Relaxed structures from a DFT study of the reaction SiH4(g) + H* → SiH3* + H2(g) (exchange with a surface group; the molecule's Si atom gives one of its own H atoms to the leaving group, and takes the surface's) at a surface C atom on H-covered 4H-SiC(000-1)

They can include metastable forms, forms that only their symmetry keeps from distorting, and reference structures, such as a clean host or a free molecule. Many lattices were held, and may come from another functional. Learned potentials proposed many of the starting structures, and made any amorphous part.

A slab (48 C, 28 H and 49 Si atoms), relaxed in r2SCAN+rVV10 with the first 36 atoms held:
125
Lattice="10.6518 0 0 -5.3259 9.2247 0 0 0 27.5" pbc="T T F"
H 3.551 0 6
H 8.877 0 6
H 0.888 1.538 6
H 6.213 1.538 6
H -1.775 3.075 6
H 3.551 3.075 6
H 0.888 4.612 6
H 6.213 4.612 6
H -1.775 6.15 6
H 3.551 6.15 6
H -4.438 7.687 6
H 0.888 7.687 6
Si 3.551 0 7.49
Si 8.877 0 7.49
Si 0.888 1.538 7.49
Si 6.213 1.538 7.49
Si -1.775 3.075 7.49
Si 3.551 3.075 7.49
Si 0.888 4.612 7.49
Si 6.213 4.612 7.49
Si -1.775 6.15 7.49
Si 3.551 6.15 7.49
Si -4.438 7.687 7.49
Si 0.888 7.687 7.49
C 0 0 8.117
C 5.326 0 8.117
C 2.663 1.538 8.117
C 7.989 1.538 8.117
C 0 3.075 8.117
C 5.326 3.075 8.117
C -2.663 4.612 8.117
C 2.663 4.612 8.117
C 0 6.15 8.117
C 5.326 6.15 8.117
C -2.663 7.687 8.117
C 2.663 7.687 8.117
Si 0 0 10.007
Si 5.326 0 10.007
Si 2.663 1.538 10.007
Si 7.988 1.537 10.007
Si 0 3.075 10.008
Si 5.326 3.075 10.007
Si -2.663 4.612 10.007
Si 2.663 4.612 10.007
Si 0 6.15 10.008
Si 5.326 6.15 10.007
Si -2.663 7.687 10.008
Si 2.663 7.687 10.007
C 3.55 0 10.641
C 8.876 0 10.641
C 0.887 1.537 10.641
C 6.213 1.537 10.641
C -1.776 3.075 10.641
C 3.55 3.075 10.641
C 0.887 4.612 10.641
C 6.214 4.612 10.641
C -1.776 6.15 10.641
C 3.55 6.15 10.641
C -4.439 7.688 10.642
C 0.887 7.687 10.641
Si 3.55 0 12.525
Si 8.876 0 12.525
Si 0.887 1.538 12.525
Si 6.213 1.537 12.525
Si -1.776 3.075 12.525
Si 3.55 3.075 12.524
Si 0.887 4.612 12.525
Si 6.214 4.613 12.524
Si -1.776 6.149 12.525
Si 3.55 6.15 12.524
Si -4.439 7.687 12.526
Si 0.888 7.687 12.525
C 1.775 0 13.156
C 7.101 0 13.155
C -0.889 1.537 13.154
C 4.438 1.537 13.155
C 1.775 3.075 13.155
C 7.1 3.075 13.155
C -0.888 4.612 13.155
C 4.438 4.613 13.152
C -3.551 6.15 13.155
C 1.775 6.15 13.155
C -0.888 7.687 13.155
C 4.438 7.687 13.155
Si 1.774 -0.001 15.047
Si 7.101 0 15.047
Si 4.44 1.538 15.045
Si 9.762 1.538 15.043
Si 1.774 3.078 15.046
Si 7.101 3.076 15.047
Si -0.887 4.612 15.046
Si 4.439 4.614 15.041
Si -3.551 6.149 15.047
Si 1.775 6.148 15.047
Si -0.887 7.686 15.045
Si 4.437 7.687 15.047
C 3.551 0 15.643
C 8.876 0 15.642
C 0.886 1.538 15.641
C 6.214 1.538 15.644
C -1.775 3.075 15.641
C 3.552 3.076 15.635
C 0.887 4.613 15.642
C 6.212 4.612 15.642
C -1.775 6.15 15.642
C 3.55 6.149 15.642
C -4.439 7.687 15.644
C 0.888 7.687 15.643
H 8.877 0.002 16.745
H 0.866 1.548 16.744
H 6.214 1.54 16.747
H -1.773 3.075 16.744
H 3.568 3.098 16.737
H 0.889 4.606 16.745
H 6.208 4.611 16.745
H -1.773 6.148 16.745
H 3.551 6.143 16.745
H 0.888 7.685 16.746
H 6.211 7.684 16.747
H -1.767 9.212 16.746
H 2.513 1.751 18.504
H 3.211 1.626 18.969
H 3.871 3.487 19.203
Si 2.424 3.134 19.463
H 2.67 2.368 20.741

A slab (48 C, 28 H and 49 Si atoms), relaxed in r2SCAN+rVV10 with the first 36 atoms held:
125
Lattice="10.6518 0 0 -5.3259 9.2247 0 0 0 27.5" pbc="T T F"
H 3.551 0 6
H 8.877 0 6
H 0.888 1.538 6
H 6.213 1.538 6
H -1.775 3.075 6
H 3.551 3.075 6
H 0.888 4.612 6
H 6.213 4.612 6
H -1.775 6.15 6
H 3.551 6.15 6
H -4.438 7.687 6
H 0.888 7.687 6
Si 3.551 0 7.49
Si 8.877 0 7.49
Si 0.888 1.538 7.49
Si 6.213 1.538 7.49
Si -1.775 3.075 7.49
Si 3.551 3.075 7.49
Si 0.888 4.612 7.49
Si 6.213 4.612 7.49
Si -1.775 6.15 7.49
Si 3.551 6.15 7.49
Si -4.438 7.687 7.49
Si 0.888 7.687 7.49
C 0 0 8.117
C 5.326 0 8.117
C 2.663 1.538 8.117
C 7.989 1.538 8.117
C 0 3.075 8.117
C 5.326 3.075 8.117
C -2.663 4.612 8.117
C 2.663 4.612 8.117
C 0 6.15 8.117
C 5.326 6.15 8.117
C -2.663 7.687 8.117
C 2.663 7.687 8.117
Si 0.001 0.002 10.009
Si 5.326 -0.001 10.006
Si 2.662 1.538 10.008
Si 7.989 1.538 10.006
Si 0 3.075 10.009
Si 5.325 3.075 10.008
Si -2.663 4.612 10.006
Si 2.662 4.612 10.007
Si 0.001 6.148 10.009
Si 5.326 6.151 10.006
Si -2.663 7.686 10.006
Si 2.663 7.688 10.006
C 3.55 -0.001 10.639
C 8.877 0.001 10.64
C 0.889 1.54 10.647
C 6.213 1.537 10.639
C -1.776 3.075 10.639
C 3.549 3.075 10.644
C 0.89 4.61 10.647
C 6.213 4.613 10.64
C -1.776 6.149 10.639
C 3.55 6.15 10.639
C -4.438 7.688 10.64
C 0.888 7.687 10.64
Si 8.877 0.001 12.523
Si 0.89 1.539 12.535
Si 6.216 1.537 12.521
Si 3.548 3.075 12.528
Si 8.875 3.075 12.522
Si 0.89 4.61 12.535
Si 6.216 4.613 12.521
Si -1.776 6.149 12.522
Si 3.548 6.153 12.521
Si 0.887 7.688 12.523
Si 6.212 7.687 12.523
Si -1.779 9.22 12.52
C 4.437 1.535 13.145
C 4.437 4.614 13.15
C 7.101 0 13.153
C -0.889 1.539 13.153
C 1.785 3.075 13.188
C 7.099 3.075 13.152
C -0.89 4.611 13.151
C -3.551 6.149 13.152
C 1.775 6.152 13.153
C -0.889 7.686 13.152
C 4.437 7.688 13.152
C -3.551 9.223 13.155
Si 7.099 -0.001 15.044
Si 4.444 1.512 15.023
Si 9.758 1.538 15.044
Si 7.098 3.075 15.044
Si -0.894 4.613 15.04
Si 4.445 4.637 15.031
Si 7.1 6.15 15.043
Si 1.77 6.154 15.043
Si -0.891 7.685 15.044
Si 4.435 7.691 15.043
Si -3.555 9.221 15.046
Si 1.761 3.074 15.1
C 8.872 0.001 15.64
C 0.877 1.526 15.648
C 6.208 1.538 15.636
C 8.873 3.076 15.64
C 0.876 4.624 15.64
C 6.21 4.613 15.638
C -1.779 6.149 15.639
C 3.545 6.153 15.636
C 0.884 7.69 15.639
C 6.209 7.684 15.638
C -1.78 9.223 15.637
C 3.575 3.076 15.664
H 3.556 0.01 16.739
H 8.874 0.001 16.743
H 0.856 1.514 16.75
H 6.196 1.532 16.739
H 4.062 3.026 16.686
H -1.775 3.079 16.742
H 0.854 4.64 16.741
H 6.2 4.618 16.741
H -1.778 6.147 16.741
H 3.556 6.146 16.738
H 0.884 7.688 16.742
H 6.21 7.677 16.74
Si 2.877 3.133 18.092
H 3.856 1.987 18.345
H 3.961 4.185 18.32
H -3.939 8.996 18.695
H -3.476 8.968 19.277

A slab (48 C, 28 H and 49 Si atoms), relaxed in r2SCAN+rVV10 with the first 36 atoms held:
125
Lattice="10.6518 0 0 -5.3259 9.2247 0 0 0 27.5" pbc="T T F"
H 3.551 0 6
H 8.877 0 6
H 0.888 1.538 6
H 6.213 1.538 6
H -1.775 3.075 6
H 3.551 3.075 6
H 0.888 4.612 6
H 6.213 4.612 6
H -1.775 6.15 6
H 3.551 6.15 6
H -4.438 7.687 6
H 0.888 7.687 6
Si 3.551 0 7.49
Si 8.877 0 7.49
Si 0.888 1.538 7.49
Si 6.213 1.538 7.49
Si -1.775 3.075 7.49
Si 3.551 3.075 7.49
Si 0.888 4.612 7.49
Si 6.213 4.612 7.49
Si -1.775 6.15 7.49
Si 3.551 6.15 7.49
Si -4.438 7.687 7.49
Si 0.888 7.687 7.49
C 0 0 8.117
C 5.326 0 8.117
C 2.663 1.538 8.117
C 7.989 1.538 8.117
C 0 3.075 8.117
C 5.326 3.075 8.117
C -2.663 4.612 8.117
C 2.663 4.612 8.117
C 0 6.15 8.117
C 5.326 6.15 8.117
C -2.663 7.687 8.117
C 2.663 7.687 8.117
Si 0 0 10.006
Si 5.326 0 10.007
Si 2.663 1.538 10.007
Si 7.99 1.538 10.007
Si -0.001 3.075 10.007
Si 5.327 3.075 10.008
Si -2.663 4.613 10.008
Si 2.663 4.613 10.007
Si 5.326 6.15 10.008
Si -0.001 6.151 10.007
Si -2.663 7.687 10.007
Si 2.663 7.687 10.009
C 3.551 0 10.64
C 8.877 0 10.641
C 0.887 1.537 10.639
C 6.214 1.538 10.64
C -1.775 3.075 10.641
C 3.551 3.076 10.642
C 0.887 4.613 10.639
C 6.212 4.613 10.644
C 3.551 6.149 10.644
C -1.775 6.15 10.641
C -4.438 7.688 10.641
C 0.888 7.687 10.641
Si 8.877 0 12.524
Si 0.885 1.534 12.521
Si 6.218 1.538 12.523
Si -1.775 3.076 12.525
Si 3.552 3.076 12.524
Si 0.886 4.617 12.521
Si 6.214 4.612 12.529
Si 3.55 6.15 12.529
Si -1.775 6.15 12.526
Si -4.438 7.688 12.525
Si 0.888 7.688 12.525
Si -1.776 9.223 12.523
C 1.773 3.076 13.144
C 1.776 0.001 13.154
C 7.103 0 13.154
C -0.887 1.538 13.155
C 4.439 1.537 13.15
C 7.103 3.075 13.155
C -0.887 4.613 13.155
C 4.437 4.609 13.167
C -3.55 6.151 13.155
C 1.775 6.151 13.154
C -0.887 7.688 13.156
C 4.439 7.688 13.154
Si 1.776 0.001 15.047
Si 7.104 -0.001 15.046
Si -0.888 1.538 15.048
Si 4.45 1.52 15.036
Si 1.754 3.076 15.025
Si 7.102 3.077 15.048
Si -0.888 4.614 15.048
Si -3.548 6.153 15.047
Si 1.777 6.152 15.046
Si -0.886 7.687 15.049
Si 4.441 7.691 15.045
Si 4.447 4.629 15.068
C 3.552 0.001 15.644
C 8.878 0.002 15.642
C 0.89 1.54 15.64
C 6.216 1.537 15.637
C -1.774 3.076 15.643
C 3.547 3.069 15.612
C 0.89 4.613 15.64
C 6.221 4.616 15.645
C -1.773 6.152 15.644
C 3.55 6.159 15.643
C -4.436 7.69 15.642
C 0.889 7.688 15.642
H 3.554 0.008 16.747
H 8.878 -0.001 16.745
H 6.208 1.536 16.738
H 0.897 1.551 16.742
H 3.366 2.908 16.734
H -1.776 3.076 16.746
H 0.896 4.601 16.743
H 6.223 4.615 16.747
H -1.775 6.151 16.746
H 3.55 6.164 16.744
H -4.438 7.688 16.745
H 0.891 7.689 16.744
H 5.27 3.092 18.324
H 3.74 4.667 18.399
Si 3.764 3.151 18.523
H 6.389 0.245 19.079
H 0.404 9.153 19.219

A slab (48 C, 28 H and 49 Si atoms), relaxed in r2SCAN+rVV10 with the first 36 atoms held:
125
Lattice="10.6518 0 0 -5.3259 9.2247 0 0 0 27.5" pbc="T T F"
H 3.551 0 6
H 8.877 0 6
H 0.888 1.538 6
H 6.213 1.538 6
H -1.775 3.075 6
H 3.551 3.075 6
H 0.888 4.612 6
H 6.213 4.612 6
H -1.775 6.15 6
H 3.551 6.15 6
H -4.438 7.687 6
H 0.888 7.687 6
Si 3.551 0 7.49
Si 8.877 0 7.49
Si 0.888 1.538 7.49
Si 6.213 1.538 7.49
Si -1.775 3.075 7.49
Si 3.551 3.075 7.49
Si 0.888 4.612 7.49
Si 6.213 4.612 7.49
Si -1.775 6.15 7.49
Si 3.551 6.15 7.49
Si -4.438 7.687 7.49
Si 0.888 7.687 7.49
C 0 0 8.117
C 5.326 0 8.117
C 2.663 1.538 8.117
C 7.989 1.538 8.117
C 0 3.075 8.117
C 5.326 3.075 8.117
C -2.663 4.612 8.117
C 2.663 4.612 8.117
C 0 6.15 8.117
C 5.326 6.15 8.117
C -2.663 7.687 8.117
C 2.663 7.687 8.117
Si 0 0 10.006
Si 5.326 0 10.007
Si 2.663 1.538 10.008
Si 7.988 1.538 10.007
Si 0 3.075 10.007
Si 5.325 3.075 10.008
Si -2.663 4.613 10.007
Si 2.663 4.612 10.007
Si 0 6.149 10.007
Si 5.326 6.15 10.007
Si -2.663 7.688 10.007
Si 2.663 7.687 10.007
C 3.551 0.001 10.642
C 8.876 0 10.639
C 0.888 1.538 10.642
C 6.212 1.538 10.642
C -1.776 3.075 10.64
C 3.55 3.075 10.643
C 0.888 4.611 10.642
C 6.213 4.612 10.642
C -1.775 6.15 10.64
C 3.551 6.149 10.641
C -4.438 7.688 10.64
C 0.888 7.687 10.64
Si 3.55 0 12.526
Si 8.876 0 12.521
Si 0.888 1.537 12.526
Si 6.213 1.538 12.526
Si -1.776 3.075 12.522
Si 3.551 3.075 12.527
Si 0.888 4.613 12.526
Si 6.214 4.612 12.526
Si -1.775 6.15 12.523
Si 3.55 6.15 12.525
Si -4.438 7.688 12.522
Si 0.887 7.687 12.522
C 1.775 0 13.154
C 7.101 -0.001 13.151
C -0.889 1.538 13.151
C 4.437 1.54 13.161
C 1.778 3.075 13.16
C 7.102 3.075 13.153
C -0.888 4.612 13.153
C 4.437 4.61 13.16
C 1.775 6.15 13.153
C -3.551 6.15 13.152
C -0.887 7.687 13.152
C 4.439 7.688 13.15
Si 9.762 1.537 15.04
Si 7.103 3.075 15.043
Si -0.889 4.612 15.043
Si -3.551 6.151 15.042
Si 1.775 6.151 15.044
Si -0.887 7.687 15.042
Si 4.439 7.688 15.039
Si -3.552 9.224 15.044
Si 1.775 9.223 15.04
Si 4.438 1.537 15.053
Si 1.774 3.075 15.052
Si 4.438 4.614 15.052
C 8.876 0 15.637
C 0.884 1.536 15.637
C 6.217 1.536 15.636
C -1.775 3.075 15.639
C 0.886 4.614 15.64
C 6.215 4.613 15.64
C -1.775 6.15 15.639
C 3.55 6.153 15.636
C 0.887 7.688 15.638
C 6.212 7.687 15.639
C -1.777 9.223 15.64
C 3.55 3.075 15.702
H 0.871 1.526 16.738
H 6.232 1.532 16.738
H 8.876 3.072 16.742
H 0.876 4.623 16.742
H 6.229 4.617 16.742
H -1.775 6.151 16.741
H 3.548 6.169 16.738
H 0.888 7.689 16.74
H 6.209 7.686 16.742
H -1.778 9.209 16.741
H 3.551 9.224 16.739
Si 3.549 3.081 17.561
H 2.75 1.966 18.137
H 4.916 2.947 18.134
H 2.984 4.338 18.12
H 0.095 9.129 18.946
H -0.351 8.574 19.162

A slab (48 C, 28 H and 49 Si atoms), relaxed in r2SCAN+rVV10 with the first 36 atoms held:
125
Lattice="10.6518 0 0 -5.3259 9.2247 0 0 0 27.5" pbc="T T F"
H 3.551 0 6
H 8.877 0 6
H 0.888 1.538 6
H 6.213 1.538 6
H -1.775 3.075 6
H 3.551 3.075 6
H 0.888 4.612 6
H 6.213 4.612 6
H -1.775 6.15 6
H 3.551 6.15 6
H -4.438 7.687 6
H 0.888 7.687 6
Si 3.551 0 7.49
Si 8.877 0 7.49
Si 0.888 1.538 7.49
Si 6.213 1.538 7.49
Si -1.775 3.075 7.49
Si 3.551 3.075 7.49
Si 0.888 4.612 7.49
Si 6.213 4.612 7.49
Si -1.775 6.15 7.49
Si 3.551 6.15 7.49
Si -4.438 7.687 7.49
Si 0.888 7.687 7.49
C 0 0 8.117
C 5.326 0 8.117
C 2.663 1.538 8.117
C 7.989 1.538 8.117
C 0 3.075 8.117
C 5.326 3.075 8.117
C -2.663 4.612 8.117
C 2.663 4.612 8.117
C 0 6.15 8.117
C 5.326 6.15 8.117
C -2.663 7.687 8.117
C 2.663 7.687 8.117
Si 0 0 10.007
Si 5.326 0 10.007
Si 2.663 1.537 10.007
Si 7.989 1.538 10.007
Si 0 3.075 10.007
Si 5.326 3.075 10.007
Si -2.663 4.612 10.007
Si 2.663 4.613 10.007
Si 0 6.15 10.007
Si 5.326 6.15 10.007
Si -2.663 7.687 10.007
Si 2.663 7.687 10.007
C 3.551 0 10.641
C 8.876 0 10.641
C 0.887 1.537 10.641
C 6.213 1.537 10.641
C -1.775 3.075 10.641
C 3.551 3.075 10.641
C 0.888 4.612 10.641
C 6.214 4.612 10.641
C -1.775 6.15 10.641
C 3.551 6.15 10.641
C -4.438 7.687 10.641
C 0.888 7.687 10.641
Si 3.551 0 12.524
Si 8.877 0 12.524
Si 0.888 1.537 12.524
Si 6.214 1.537 12.524
Si -1.775 3.075 12.524
Si 3.551 3.075 12.524
Si 0.888 4.612 12.524
Si 6.213 4.612 12.524
Si -1.775 6.15 12.524
Si 3.55 6.149 12.524
Si -4.438 7.688 12.524
Si 0.888 7.687 12.524
C 1.775 0 13.154
C 7.101 0 13.154
C -0.888 1.538 13.154
C 4.439 1.537 13.153
C 1.775 3.075 13.153
C 7.101 3.075 13.153
C -0.888 4.612 13.154
C 4.438 4.612 13.155
C 1.775 6.15 13.154
C -3.551 6.15 13.153
C -0.888 7.687 13.154
C 4.438 7.687 13.154
Si 1.775 0 15.045
Si 7.101 0 15.045
Si -0.887 1.538 15.045
Si 4.439 1.537 15.043
Si 1.775 3.075 15.043
Si 7.101 3.075 15.044
Si -0.888 4.612 15.045
Si 4.438 4.612 15.046
Si 1.775 6.15 15.044
Si -3.55 6.15 15.043
Si -0.887 7.688 15.045
Si 4.439 7.688 15.044
C 3.551 0 15.641
C 8.877 0 15.641
C 0.888 1.538 15.641
C 6.214 1.538 15.641
C -1.775 3.075 15.641
C 3.55 3.074 15.639
C 0.888 4.612 15.641
C 6.214 4.613 15.639
C -1.775 6.15 15.64
C 3.55 6.151 15.64
C -4.438 7.687 15.641
C 0.888 7.687 15.641
H 3.551 0.002 16.744
H 8.877 0 16.744
H 0.888 1.539 16.744
H 6.213 1.539 16.744
H -1.776 3.075 16.744
H 3.546 3.067 16.741
H 0.889 4.612 16.744
H 6.222 4.613 16.742
H -1.776 6.15 16.743
H 3.547 6.157 16.742
H 0.888 7.686 16.744
H 6.213 7.685 16.744
H 5.125 3.363 18.909
H 3.05 4.608 18.926
H 5.165 5.782 18.979
Si 4.442 4.57 19.432
H 4.429 4.527 20.913
